Relaxed crystal structures

Ca2Ni3Al (R-3m), relaxed in r2SCAN:
{"group": "R-3m", "cell": {"a": 5.323, "c": 11.966}, "sites": [["Ca", "6c", 0, 0, 0.3746], ["Al", "3a", 0, 0, 0], ["Ni", "9d", 0.5, 0, 0.5]]}

Ca5Pt2Al (I4/mcm), relaxed in r2SCAN:
{"group": "I4/mcm", "cell": {"a": 11.809, "c": 5.907}, "sites": [["Ca", "4b", 0, 0.5, 0.25], ["Ca", "16k", 0.0861, 0.2206, 0], ["Al", "4a", 0, 0, 0.25], ["Pt", "8h", 0.1534, 0.6534, 0]]}

Ca5Pt3 (I4/mcm), no spin, relaxed in r2SCAN:
{"group": "I4/mcm", "cell": {"a": 11.408, "c": 5.954}, "sites": [["Ca", "4b", 0, 0.5, 0.25], ["Ca", "16k", 0.0833, 0.2107, 0], ["Pt", "4a", 0, 0, 0.25], ["Pt", "8h", 0.1553, 0.6553, 0]]}

Ca2Rh3Al (P63/mmc), no spin, relaxed in r2SCAN:
{"group": "P6_3/mmc", "cell": {"a": 5.549, "c": 7.975}, "sites": [["Ca", "4f", "1/3", "2/3", 0.0658], ["Al", "2a", 0, 0, 0], ["Rh", "6h", 0.8308, 0.6616, 0.25]]}

Ca2Ir2Al (C2/c), no spin, relaxed in r2SCAN:
{"group": "C2/c", "cell": {"a": 9.94, "b": 5.744, "c": 7.456, "beta": 101.71}, "sites": [["Ca", "8f", 0.3535, 0.1354, 0.3576], ["Ir", "8f", 0.137, 0.1463, 0.0092], ["Al", "4e", 0, 0.081, 0.25]]}
